Relaxed structures from a DFT study of these cases:
- the reaction MoCl5 → MoCl5* (in which the surface's Si-N bond parts) on amorphous Si3N4 with 4.3 NH2 and 4.3 NH per nm²
- the reaction N-H* + MoCl5 → N-MoCl4* + HCl on amorphous Si3N4 with 4.3 NH2 and 4.3 NH per nm²
- MoCl5 adsorbed on amorphous Si3N4 with 4.3 NH2 and 4.3 NH per nm²

They can include metastable forms and reference structures, such as a clean host or a free molecule. Learned potentials proposed many of the starting structures, and made any amorphous part.

A slab (Cl5H28MoN46Si31, net moment 1 μB), relaxed in r2SCAN+rVV10 with the first 39 atoms held:
111
Lattice="10.7284 0 0 0.5929 10.8538 0 0 0 30" pbc="T T F"
H 2.188 4.547 6
H 5.754 2.33 6.18
H 10.494 4.26 6.169
H 3.997 7.335 6.398
H 6.981 8.052 6.418
H 3.483 2.948 6.589
H 6.258 10.457 6.727
H 5.228 4.858 6.786
Si 1.007 4.578 6.898
H 1.956 8.568 7.009
H 10.335 1.802 7.178
N 3.734 6.919 7.282
Si 5.192 1.868 7.478
N 3.711 2.662 7.536
N 8.811 6.255 7.483
H 2.967 10.382 7.474
N 5.474 0.144 7.553
H 8.732 0.884 7.606
H 11.187 8.916 7.608
N 0.959 6.191 7.706
Si 7.428 7.49 7.714
N 8.138 0.096 7.828
Si 4.791 5.75 7.882
Si 2.231 7.385 7.867
N 10.335 8.554 8.019
N 1.193 3.546 8.276
Si 10.277 6.88 8.401
N 3.258 10.443 8.433
Si 10.619 2.415 8.501
N 6.178 6.616 8.522
Si 6.696 0.455 8.708
N 6.376 2.136 8.84
Si 2.89 3.427 8.774
Si 9.291 9.658 8.783
Si 8.696 4.95 8.914
N 7.897 8.588 8.904
N 9.094 3.269 8.985
N 3.942 4.813 9.137
N 2.371 7.853 9.543
Si 2.25 0.791 9.618
N 0.529 1.131 9.571
Si 3.484 9.26 9.627
Si 7.493 3.033 9.842
N 9.804 5.95 9.784
N 7.272 4.745 9.885
N 3.078 2.251 9.985
N 4.981 8.636 9.995
Si 6.641 8.925 10.038
Si 6.431 6.206 10.22
N 7.11 10.534 10.346
N 9.655 10.486 10.332
Si 3.929 5.096 10.82
N 3.396 10.548 10.819
Si 10.51 0.285 10.928
Si 1.963 7.059 11.084
N 7.026 7.609 11.11
N 5.015 6.289 11.245
N 2.305 5.347 11.268
N 7.777 2.472 11.462
Si 10.021 5.753 11.454
Si 8.421 10.324 11.528
Si 3.655 2.455 11.606
N 4.647 3.79 11.581
Si 4.717 7.95 11.613
N 11.093 7.086 11.689
N 0.922 9.72 11.744
N 10.516 4.137 11.879
N 3.033 7.99 12.12
N 4.729 1.269 12.228
N 10.471 1.384 12.276
Si 9.411 2.79 12.305
Si 4.364 10.715 12.274
Si 1.453 4.284 12.398
Si 10.616 8.545 12.43
N 8.955 8.856 12.416
Si 6.439 1.774 12.544
H 5.11 3.993 12.464
N 8.691 6.019 12.492
N 2.23 2.719 12.552
Si 7.893 7.508 12.575
N 5.23 9.284 12.601
Si 2.18 9.351 12.841
N 7.348 0.374 12.888
Si 1.261 1.454 13.234
H 8.64 5.381 13.279
N 2.909 10.844 13.322
H 5.779 9.129 13.444
N 6.166 2.879 13.82
H 7.993 10.751 13.777
N 8.966 3.181 13.934
N 1.485 5.174 13.872
N 0.988 8.484 13.934
H 1.269 7.49 13.963
N 6.978 7.643 14.028
H 6.92 3.433 14.2
H 2.396 5.445 14.221
H 6.321 6.901 14.238
H 8.546 2.398 14.427
H 5.422 2.692 14.474
H 9.815 3.387 14.454
H 0.923 4.875 14.657
N 0.809 2.031 14.784
H 7.553 7.799 14.849
H 0.158 1.449 15.302
H 1.598 2.231 15.387
Cl 9.893 10.394 15.482
Cl 9.791 6.971 15.677
Mo 0.644 8.672 16.106
Cl 2.301 10.229 16.348
Cl 2.334 7.081 16.356
Cl 10.699 8.667 18.268

A slab (Cl5H28MoN46Si31, net moment 1 μB), relaxed in r2SCAN+rVV10 with the first 39 atoms held:
111
Lattice="10.7284 0 0 0.5929 10.8538 0 0 0 30" pbc="T T F"
H 2.188 4.547 6
H 5.754 2.33 6.18
H 10.494 4.26 6.169
H 3.997 7.335 6.398
H 6.981 8.052 6.418
H 3.483 2.948 6.589
H 6.258 10.457 6.727
H 5.228 4.858 6.786
Si 1.007 4.578 6.898
H 1.956 8.568 7.009
H 10.335 1.802 7.178
N 3.734 6.919 7.282
Si 5.192 1.868 7.478
N 3.711 2.662 7.536
N 8.811 6.255 7.483
H 2.967 10.382 7.474
N 5.474 0.144 7.553
H 8.732 0.884 7.606
H 11.187 8.916 7.608
N 0.959 6.191 7.706
Si 7.428 7.49 7.714
N 8.138 0.096 7.828
Si 4.791 5.75 7.882
Si 2.231 7.385 7.867
N 10.335 8.554 8.019
N 1.193 3.546 8.276
Si 10.277 6.88 8.401
N 3.258 10.443 8.433
Si 10.619 2.415 8.501
N 6.178 6.616 8.522
Si 6.696 0.455 8.708
N 6.376 2.136 8.84
Si 2.89 3.427 8.774
Si 9.291 9.658 8.783
Si 8.696 4.95 8.914
N 7.897 8.588 8.904
N 9.094 3.269 8.985
N 3.942 4.813 9.137
N 2.371 7.853 9.543
N 0.547 1.137 9.546
Si 2.267 0.798 9.614
Si 3.485 9.256 9.626
Si 7.495 3.03 9.84
N 9.805 5.957 9.789
N 7.271 4.744 9.884
N 3.071 2.267 10.006
N 4.984 8.625 9.996
Si 6.647 8.919 10.046
Si 6.428 6.203 10.222
N 7.099 10.534 10.339
N 9.639 10.54 10.302
Si 3.928 5.093 10.826
N 3.456 10.557 10.798
Si 10.524 0.277 10.88
Si 1.968 7.082 11.106
N 7.032 7.593 11.11
N 5.009 6.291 11.229
N 2.317 5.358 11.323
N 7.791 2.472 11.458
Si 10.036 5.758 11.456
Si 8.424 10.353 11.505
Si 3.656 2.453 11.634
N 4.648 3.788 11.588
Si 4.706 7.945 11.627
N 0.981 9.686 11.56
N 0.385 7.065 11.754
N 10.539 4.134 11.87
N 3.034 8.01 12.135
N 4.746 1.273 12.24
N 10.484 1.368 12.238
Si 9.425 2.771 12.29
N 8.966 8.875 12.333
Si 4.393 10.71 12.269
Si 1.465 4.258 12.397
Si 10.639 8.603 12.395
H 5.076 4.022 12.48
N 8.72 6.032 12.512
Si 6.452 1.79 12.551
N 2.221 2.718 12.6
Si 7.928 7.528 12.556
N 5.265 9.277 12.59
Si 2.137 9.388 12.826
N 7.376 0.393 12.889
Si 1.259 1.4 13.23
H 8.614 5.348 13.256
N 2.942 10.85 13.28
H 5.81 9.125 13.435
H 7.88 10.698 13.732
N 6.217 2.877 13.83
N 0.835 8.869 13.838
N 9.01 3.207 13.915
H 1.478 6.077 13.855
N 1.445 5.071 14.038
H 6.861 3.606 14.089
N 7.104 7.729 14.058
H 8.385 2.56 14.383
H 5.398 2.826 14.42
H 0.522 4.923 14.445
Cl 4.335 5.698 14.433
H 6.455 7.021 14.382
H 9.861 3.204 14.477
H 0.919 8.29 14.662
N 0.657 1.743 14.795
H 7.698 8.005 14.829
H 10.61 1.151 15.066
H 1.346 1.758 15.535
Cl 3.518 2.777 15.722
Mo 2.782 4.999 15.988
Cl 2.113 7.22 16.334
Cl 0.824 4.265 16.908
Cl 4.071 5.142 17.846

A slab (Cl5H28MoN46Si31, net moment 1 μB), relaxed in r2SCAN+rVV10 with the first 39 atoms held:
111
Lattice="10.7284 0 0 0.5929 10.8538 0 0 0 30" pbc="T T F"
H 2.188 4.547 6
H 5.754 2.33 6.18
H 10.494 4.26 6.169
H 3.997 7.335 6.398
H 6.981 8.052 6.418
H 3.483 2.948 6.589
H 6.258 10.457 6.727
H 5.228 4.858 6.786
Si 1.007 4.578 6.898
H 1.956 8.568 7.009
H 10.335 1.802 7.178
N 3.734 6.919 7.282
Si 5.192 1.868 7.478
N 3.711 2.662 7.536
N 8.811 6.255 7.483
H 2.967 10.382 7.474
N 5.474 0.144 7.553
H 8.732 0.884 7.606
H 11.187 8.916 7.608
N 0.959 6.191 7.706
Si 7.428 7.49 7.714
N 8.138 0.096 7.828
Si 4.791 5.75 7.882
Si 2.231 7.385 7.867
N 10.335 8.554 8.019
N 1.193 3.546 8.276
Si 10.277 6.88 8.401
N 3.258 10.443 8.433
Si 10.619 2.415 8.501
N 6.178 6.616 8.522
Si 6.696 0.455 8.708
N 6.376 2.136 8.84
Si 2.89 3.427 8.774
Si 9.291 9.658 8.783
Si 8.696 4.95 8.914
N 7.897 8.588 8.904
N 9.094 3.269 8.985
N 3.942 4.813 9.137
N 2.371 7.853 9.543
Si 2.261 0.8 9.61
N 0.541 1.128 9.552
Si 3.475 9.263 9.644
Si 7.5 3.03 9.835
N 9.798 5.966 9.783
N 7.271 4.737 9.881
N 3.077 2.261 9.99
N 4.977 8.655 10.023
Si 6.647 8.908 10.044
Si 6.43 6.198 10.215
N 7.107 10.528 10.343
N 9.652 10.497 10.318
Si 3.914 5.101 10.824
N 3.401 10.579 10.84
Si 10.534 0.237 10.879
Si 1.949 7.067 11.106
N 7.052 7.578 11.084
N 5.011 6.285 11.229
N 2.286 5.344 11.279
Si 10.01 5.756 11.442
N 7.806 2.47 11.455
Si 8.42 10.337 11.515
Si 3.675 2.45 11.601
N 4.623 3.805 11.607
Si 4.705 7.93 11.621
N 0.99 9.679 11.636
N 10.51 4.122 11.799
N 11.091 7.061 11.764
N 3.035 7.973 12.144
N 4.771 1.274 12.188
N 10.488 1.352 12.233
Si 4.445 10.699 12.238
Si 9.435 2.778 12.267
Si 1.428 4.252 12.374
Si 10.609 8.588 12.432
N 8.93 8.866 12.372
N 2.216 2.692 12.549
H 5.101 4 12.487
N 8.682 6.002 12.489
Si 6.474 1.792 12.552
Si 7.89 7.504 12.571
N 5.297 9.256 12.579
N 7.42 0.413 12.898
Si 2.152 9.301 12.894
Si 1.277 1.384 13.112
H 8.641 5.374 13.282
N 2.981 10.824 13.37
H 5.429 9.114 13.574
H 7.852 10.702 13.72
N 6.218 2.944 13.786
N 9.121 3.174 13.924
N 0.812 8.835 13.877
N 1.329 4.786 14.016
H 7.021 3.452 14.13
N 7.089 7.507 14.072
H 1.008 5.735 14.169
H 9.886 3.68 14.36
H 8.759 2.46 14.543
H 5.57 2.691 14.522
H 6.669 6.681 14.466
H 2.155 4.621 14.581
H 0.858 8.299 14.729
H 6.966 8.309 14.669
N 0.933 1.438 14.859
H 0.073 0.946 15.094
Cl 5.007 0.033 15.213
H 0.919 2.364 15.28
Cl 3.484 8.715 15.424
Mo 2.609 0.235 15.768
Cl 3.31 2.503 15.807
Cl 1.226 10.384 16.846
Cl 3.411 0.096 17.917

A slab (Cl5H28MoN46Si31, net moment 1 μB), relaxed in r2SCAN+rVV10 with the first 39 atoms held:
111
Lattice="10.7284 0 0 0.5929 10.8538 0 0 0 30" pbc="T T F"
H 2.188 4.547 6
H 5.754 2.33 6.18
H 10.494 4.26 6.169
H 3.997 7.335 6.398
H 6.981 8.052 6.418
H 3.483 2.948 6.589
H 6.258 10.457 6.727
H 5.228 4.858 6.786
Si 1.007 4.578 6.898
H 1.956 8.568 7.009
H 10.335 1.802 7.178
N 3.734 6.919 7.282
Si 5.192 1.868 7.478
N 3.711 2.662 7.536
N 8.811 6.255 7.483
H 2.967 10.382 7.474
N 5.474 0.144 7.553
H 8.732 0.884 7.606
H 11.187 8.916 7.608
N 0.959 6.191 7.706
Si 7.428 7.49 7.714
N 8.138 0.096 7.828
Si 4.791 5.75 7.882
Si 2.231 7.385 7.867
N 10.335 8.554 8.019
N 1.193 3.546 8.276
Si 10.277 6.88 8.401
N 3.258 10.443 8.433
Si 10.619 2.415 8.501
N 6.178 6.616 8.522
Si 6.696 0.455 8.708
N 6.376 2.136 8.84
Si 2.89 3.427 8.774
Si 9.291 9.658 8.783
Si 8.696 4.95 8.914
N 7.897 8.588 8.904
N 9.094 3.269 8.985
N 3.942 4.813 9.137
N 2.371 7.853 9.543
Si 2.212 0.792 9.616
N 0.501 1.106 9.605
Si 3.473 9.262 9.621
Si 7.501 3.035 9.832
N 9.805 5.954 9.778
N 7.268 4.744 9.878
N 3.051 2.254 9.992
N 4.981 8.68 9.999
Si 6.646 8.925 10.031
Si 6.413 6.198 10.209
N 7.151 10.532 10.332
N 9.738 10.377 10.39
Si 3.904 5.129 10.816
N 3.316 10.531 10.821
Si 10.549 0.214 11.061
Si 1.941 7.117 11.107
N 6.998 7.594 11.089
N 4.993 6.313 11.225
N 2.291 5.404 11.287
N 7.813 2.478 11.443
Si 10.016 5.761 11.441
Si 8.426 10.298 11.535
Si 3.659 2.496 11.596
N 4.644 3.831 11.563
Si 4.724 7.97 11.608
N 11.071 7.112 11.699
N 10.526 4.148 11.851
N 4.772 1.304 12.137
N 3.031 8.032 12.118
N 0.835 9.688 12.243
Si 4.397 10.769 12.212
N 10.533 1.418 12.299
Si 9.445 2.798 12.287
Si 1.451 4.33 12.394
N 8.837 8.836 12.412
Si 6.471 1.795 12.508
H 5.101 4.026 12.452
N 8.676 6.009 12.474
N 2.26 2.798 12.583
Si 7.82 7.472 12.572
Si 10.469 8.429 12.618
N 5.235 9.323 12.582
N 7.366 0.396 12.867
Si 2.342 9.405 12.983
H 8.613 5.351 13.245
N 2.428 0.123 13.281
Si 1.323 1.504 13.259
H 5.67 9.161 13.483
N 6.179 2.904 13.78
H 8.012 10.794 13.768
N 8.995 3.184 13.919
N 1.387 5.189 13.911
N 6.876 7.5 14.006
H 2.221 5.719 14.145
H 6.951 3.419 14.181
H 6.351 6.667 14.241
H 10.978 6.789 14.184
N 10.546 7.746 14.265
H 8.609 2.39 14.421
H 5.453 2.687 14.446
H 9.821 3.452 14.446
H 1.158 4.614 14.715
N 0.871 1.99 14.842
H 7.354 7.824 14.841
Cl 2.428 8.71 15.02
H 0.162 1.413 15.284
Cl 9.848 10.426 15.289
H 1.654 2.065 15.482
Mo 10.632 8.322 16.066
Cl 0.658 6.262 16.804
Cl 8.575 7.911 16.973
Cl 0.943 9.445 17.794

A slab (Cl5H28MoN46Si31, net moment 1 μB), relaxed in r2SCAN+rVV10 with the first 39 atoms held:
111
Lattice="10.7284 0 0 0.5929 10.8538 0 0 0 30" pbc="T T F"
H 2.188 4.547 6
H 5.754 2.33 6.18
H 10.494 4.26 6.169
H 3.997 7.335 6.398
H 6.981 8.052 6.418
H 3.483 2.948 6.589
H 6.258 10.457 6.727
H 5.228 4.858 6.786
Si 1.007 4.578 6.898
H 1.956 8.568 7.009
H 10.335 1.802 7.178
N 3.734 6.919 7.282
Si 5.192 1.868 7.478
N 3.711 2.662 7.536
N 8.811 6.255 7.483
H 2.967 10.382 7.474
N 5.474 0.144 7.553
H 8.732 0.884 7.606
H 11.187 8.916 7.608
N 0.959 6.191 7.706
Si 7.428 7.49 7.714
N 8.138 0.096 7.828
Si 4.791 5.75 7.882
Si 2.231 7.385 7.867
N 10.335 8.554 8.019
N 1.193 3.546 8.276
Si 10.277 6.88 8.401
N 3.258 10.443 8.433
Si 10.619 2.415 8.501
N 6.178 6.616 8.522
Si 6.696 0.455 8.708
N 6.376 2.136 8.84
Si 2.89 3.427 8.774
Si 9.291 9.658 8.783
Si 8.696 4.95 8.914
N 7.897 8.588 8.904
N 9.094 3.269 8.985
N 3.942 4.813 9.137
N 2.371 7.853 9.543
Si 2.261 0.801 9.61
N 0.54 1.127 9.556
Si 3.468 9.247 9.622
Si 7.496 3.029 9.837
N 9.802 5.96 9.784
N 7.258 4.741 9.861
N 3.076 2.26 9.998
N 4.987 8.643 10.014
Si 6.667 8.911 10.056
Si 6.432 6.199 10.231
N 7.1 10.529 10.346
N 9.637 10.51 10.319
Si 3.906 5.107 10.825
N 3.455 10.546 10.798
Si 10.515 0.268 10.902
Si 1.952 7.077 11.116
N 7.057 7.579 11.088
N 5 6.304 11.221
N 2.281 5.361 11.26
N 7.789 2.481 11.452
Si 10.033 5.744 11.45
Si 8.418 10.341 11.531
Si 3.649 2.464 11.632
N 4.621 3.812 11.603
N 0.967 9.681 11.611
Si 4.701 7.942 11.659
N 10.538 4.122 11.832
N 11.094 7.07 11.76
N 3.032 8.005 12.148
N 4.748 1.28 12.222
N 10.474 1.363 12.254
Si 9.435 2.788 12.28
Si 4.399 10.72 12.264
Si 1.469 4.279 12.413
Si 10.617 8.589 12.441
N 8.933 8.863 12.387
Si 6.458 1.8 12.547
H 5.068 4.016 12.497
N 8.688 5.988 12.473
N 2.216 2.705 12.58
Si 7.906 7.487 12.573
N 5.296 9.291 12.581
N 7.389 0.413 12.896
Si 2.134 9.371 12.862
Si 1.254 1.418 13.229
H 8.646 5.345 13.258
N 2.944 10.847 13.281
H 5.597 9.137 13.537
H 7.856 10.732 13.745
N 6.183 2.929 13.798
N 9.012 3.212 13.909
N 0.842 8.842 13.877
N 1.627 5.002 13.951
N 7.026 7.466 14.027
H 1.423 5.978 14.1
H 6.961 3.467 14.152
H 8.589 2.454 14.435
H 9.856 3.465 14.415
H 6.689 6.6 14.416
H 5.516 2.677 14.515
H 7.048 8.2 14.721
H 0.894 8.317 14.735
N 0.732 1.822 14.808
H 1.522 4.448 14.787
H 10.683 1.268 15.147
H 1.456 1.799 15.517
Cl 3.926 8.434 15.619
Cl 6.598 10.263 15.848
Cl 3.803 1.705 16.158
Mo 4.378 10.354 16.764
Cl 2.136 10.521 17.348
Cl 5.088 10.001 18.831

A slab (Cl5H28MoN46Si31, net moment 1 μB), relaxed in r2SCAN+rVV10 with the first 39 atoms held:
111
Lattice="10.7284 0 0 0.5929 10.8538 0 0 0 30" pbc="T T F"
H 2.188 4.547 6
H 5.754 2.33 6.18
H 10.494 4.26 6.169
H 3.997 7.335 6.398
H 6.981 8.052 6.418
H 3.483 2.948 6.589
H 6.258 10.457 6.727
H 5.228 4.858 6.786
Si 1.007 4.578 6.898
H 1.956 8.568 7.009
H 10.335 1.802 7.178
N 3.734 6.919 7.282
Si 5.192 1.868 7.478
N 3.711 2.662 7.536
N 8.811 6.255 7.483
H 2.967 10.382 7.474
N 5.474 0.144 7.553
H 8.732 0.884 7.606
H 11.187 8.916 7.608
N 0.959 6.191 7.706
Si 7.428 7.49 7.714
N 8.138 0.096 7.828
Si 4.791 5.75 7.882
Si 2.231 7.385 7.867
N 10.335 8.554 8.019
N 1.193 3.546 8.276
Si 10.277 6.88 8.401
N 3.258 10.443 8.433
Si 10.619 2.415 8.501
N 6.178 6.616 8.522
Si 6.696 0.455 8.708
N 6.376 2.136 8.84
Si 2.89 3.427 8.774
Si 9.291 9.658 8.783
Si 8.696 4.95 8.914
N 7.897 8.588 8.904
N 9.094 3.269 8.985
N 3.942 4.813 9.137
N 2.371 7.853 9.543
N 0.547 1.137 9.546
Si 2.268 0.798 9.613
Si 3.484 9.256 9.625
Si 7.495 3.03 9.84
N 9.805 5.957 9.789
N 7.271 4.744 9.884
N 3.072 2.267 10.006
N 4.984 8.625 9.995
Si 6.647 8.919 10.046
Si 6.429 6.203 10.223
N 7.1 10.534 10.339
N 9.64 10.54 10.302
Si 3.929 5.092 10.826
N 3.457 10.556 10.797
Si 10.525 0.277 10.879
Si 1.968 7.082 11.106
N 7.033 7.593 11.11
N 5.009 6.291 11.229
N 2.317 5.358 11.324
N 7.792 2.471 11.458
Si 10.036 5.757 11.456
Si 8.425 10.353 11.504
Si 3.657 2.453 11.633
N 4.649 3.787 11.587
Si 4.705 7.945 11.628
N 0.982 9.685 11.559
N 0.385 7.064 11.755
N 10.539 4.134 11.87
N 3.034 8.01 12.136
N 4.747 1.272 12.239
N 10.486 1.367 12.238
Si 9.426 2.77 12.29
N 8.967 8.874 12.331
Si 4.393 10.71 12.269
Si 1.467 4.258 12.399
Si 10.64 8.603 12.394
H 5.08 4.018 12.478
N 8.721 6.031 12.513
Si 6.453 1.79 12.55
N 2.223 2.719 12.6
Si 7.929 7.528 12.555
N 5.266 9.277 12.59
Si 2.137 9.388 12.826
N 7.377 0.392 12.889
Si 1.26 1.401 13.229
H 8.615 5.348 13.257
N 2.942 10.85 13.28
H 5.816 9.127 13.432
H 7.883 10.698 13.732
N 6.216 2.878 13.828
N 0.835 8.87 13.837
N 9.011 3.203 13.915
H 1.448 6.072 13.863
N 1.442 5.065 14.041
H 6.864 3.6 14.094
N 7.105 7.731 14.058
H 8.388 2.554 14.382
H 5.4 2.822 14.422
Cl 4.336 5.699 14.421
H 6.451 7.028 14.381
H 9.863 3.197 14.477
H 0.527 4.892 14.455
H 0.918 8.293 14.662
N 0.664 1.752 14.794
H 7.704 7.998 14.829
H 10.626 1.154 15.08
H 1.36 1.783 15.528
Cl 3.527 2.782 15.731
Mo 2.791 5.008 15.986
Cl 2.118 7.228 16.328
Cl 0.836 4.273 16.915
Cl 4.083 5.16 17.841

A slab (H28N46Si31), relaxed in r2SCAN+rVV10 with the first 39 atoms held:
105
Lattice="10.7284 0 0 0.5929 10.8538 0 0 0 30" pbc="T T F"
H 2.188 4.547 6
H 5.754 2.33 6.18
H 10.494 4.26 6.169
H 3.997 7.335 6.398
H 6.981 8.052 6.418
H 3.483 2.948 6.589
H 6.258 10.457 6.727
H 5.228 4.858 6.786
Si 1.007 4.578 6.898
H 1.956 8.568 7.009
H 10.335 1.802 7.178
N 3.734 6.919 7.282
Si 5.192 1.868 7.478
N 3.711 2.662 7.536
N 8.811 6.255 7.483
H 2.967 10.382 7.474
N 5.474 0.144 7.553
H 8.732 0.884 7.606
H 11.187 8.916 7.608
N 0.959 6.191 7.706
Si 7.428 7.49 7.714
N 8.138 0.096 7.828
Si 4.791 5.75 7.882
Si 2.231 7.385 7.867
N 10.335 8.554 8.019
N 1.193 3.546 8.276
Si 10.277 6.88 8.401
N 3.258 10.443 8.433
Si 10.619 2.415 8.501
N 6.178 6.616 8.522
Si 6.696 0.455 8.708
N 6.376 2.136 8.84
Si 2.89 3.427 8.774
Si 9.291 9.658 8.783
Si 8.696 4.95 8.914
N 7.897 8.588 8.904
N 9.094 3.269 8.985
N 3.942 4.813 9.137
N 2.371 7.853 9.543
Si 2.261 0.795 9.617
N 0.538 1.137 9.561
Si 3.486 9.261 9.628
Si 7.497 3.029 9.837
N 9.801 5.959 9.785
N 7.272 4.739 9.889
N 3.074 2.262 9.999
N 4.979 8.625 10
Si 6.639 8.916 10.039
Si 6.425 6.198 10.215
N 7.1 10.531 10.344
N 9.644 10.519 10.316
Si 3.918 5.097 10.823
N 3.427 10.558 10.807
Si 10.523 0.268 10.898
Si 1.96 7.07 11.098
N 7.038 7.588 11.096
N 5.013 6.282 11.249
N 2.293 5.349 11.274
Si 10.04 5.743 11.447
N 7.79 2.459 11.457
Si 8.423 10.339 11.511
Si 3.648 2.448 11.626
N 4.626 3.792 11.599
Si 4.701 7.943 11.615
N 0.966 9.684 11.613
N 11.105 7.06 11.746
N 10.532 4.11 11.816
N 3.033 7.988 12.147
N 4.74 1.27 12.244
N 10.477 1.355 12.27
Si 9.438 2.778 12.274
Si 4.378 10.705 12.262
Si 1.459 4.263 12.397
Si 10.635 8.576 12.419
N 8.957 8.865 12.375
Si 6.451 1.777 12.538
H 5.094 4.014 12.472
N 8.72 6.017 12.501
Si 7.922 7.506 12.539
N 2.217 2.694 12.588
N 5.265 9.276 12.585
Si 2.142 9.364 12.842
N 7.385 0.392 12.9
Si 1.264 1.391 13.23
H 8.614 5.34 13.249
N 2.946 10.827 13.317
H 5.757 9.114 13.457
H 7.839 10.667 13.716
N 6.201 2.883 13.821
N 9.026 3.22 13.907
N 0.857 8.804 13.875
N 1.478 4.996 13.956
H 1.799 5.947 14.049
N 7.043 7.631 14.037
H 6.957 3.444 14.184
H 6.431 6.856 14.266
H 5.422 2.757 14.446
H 9.857 3.553 14.388
H 8.65 2.455 14.456
H 0.948 8.111 14.603
N 0.784 1.791 14.842
H 1.709 4.429 14.756
H 7.64 7.808 14.835
H 10.686 1.293 15.149
H 1.518 1.602 15.515

A slab (Cl4H27MoN46Si31, net moment 1 μB), relaxed in r2SCAN+rVV10 with the first 39 atoms held:
109
Lattice="10.7284 0 0 0.5929 10.8538 0 0 0 30" pbc="T T F"
H 2.188 4.547 6
H 5.754 2.33 6.18
H 10.494 4.261 6.169
H 3.997 7.335 6.398
H 6.981 8.052 6.417
H 3.483 2.948 6.589
H 6.258 10.457 6.727
H 5.228 4.859 6.786
Si 1.007 4.577 6.898
H 1.956 8.568 7.009
H 10.335 1.802 7.178
N 3.734 6.919 7.282
Si 5.192 1.868 7.478
N 3.711 2.662 7.536
N 8.811 6.255 7.483
H 2.967 10.382 7.474
N 5.474 0.144 7.553
H 8.732 0.884 7.606
H 11.187 8.916 7.608
N 0.959 6.191 7.706
Si 7.428 7.49 7.714
N 8.138 0.096 7.828
Si 4.791 5.75 7.882
Si 2.231 7.385 7.867
N 10.335 8.554 8.019
N 1.193 3.546 8.275
Si 10.277 6.88 8.401
N 3.258 10.443 8.433
Si 10.619 2.415 8.501
N 6.178 6.616 8.522
Si 6.697 0.455 8.707
N 6.376 2.136 8.839
Si 2.889 3.427 8.774
Si 9.291 9.658 8.783
Si 8.696 4.95 8.914
N 7.897 8.588 8.904
N 9.094 3.269 8.985
N 3.942 4.813 9.137
N 2.371 7.853 9.543
Si 2.265 0.796 9.615
N 0.544 1.137 9.551
Si 3.482 9.256 9.626
Si 7.495 3.03 9.843
N 9.805 5.956 9.784
N 7.271 4.744 9.885
N 3.065 2.269 10.01
N 4.983 8.623 10
Si 6.646 8.915 10.047
Si 6.428 6.204 10.222
N 7.101 10.531 10.34
N 9.644 10.532 10.309
Si 3.935 5.093 10.823
N 3.452 10.557 10.797
Si 10.528 0.276 10.891
Si 1.969 7.085 11.114
N 7.04 7.587 11.103
N 5.009 6.294 11.237
N 2.323 5.358 11.313
Si 10.039 5.76 11.449
N 7.793 2.471 11.463
Si 8.426 10.336 11.505
Si 3.67 2.46 11.627
N 4.684 3.781 11.557
Si 4.696 7.948 11.633
N 0.98 9.686 11.578
N 11.108 7.073 11.738
N 10.543 4.132 11.849
N 3.03 8.012 12.147
N 4.747 1.271 12.237
N 10.505 1.375 12.253
Si 9.435 2.774 12.291
N 8.957 8.862 12.345
Si 4.387 10.71 12.265
Si 1.466 4.28 12.394
Si 10.633 8.597 12.402
H 5.085 4.037 12.453
N 8.737 6.031 12.521
Si 6.459 1.771 12.552
N 2.256 2.75 12.624
Si 7.917 7.513 12.558
N 5.27 9.282 12.587
Si 2.131 9.387 12.848
N 7.39 0.383 12.886
Si 1.28 1.427 13.238
H 8.58 5.317 13.228
N 2.349 0.003 13.287
H 5.784 9.126 13.45
H 7.905 10.693 13.733
N 0.817 8.878 13.85
N 6.219 2.785 13.895
N 9.009 3.219 13.909
N 1.284 5.089 13.987
N 7.038 7.658 14.039
H 0.301 5.333 14.129
H 6.826 3.543 14.16
H 6.328 6.966 14.256
H 8.437 2.539 14.398
H 5.327 2.809 14.361
H 9.861 3.303 14.461
Cl 4.264 5.21 14.456
H 0.853 8.311 14.682
N 0.749 1.838 14.815
H 7.62 7.783 14.858
H 0.067 1.198 15.205
H 1.485 1.981 15.496
Mo 2.24 5.615 15.539
Cl 3.061 7.736 15.896
Cl 10.91 6.34 16.397
Cl 2.487 3.928 17.007
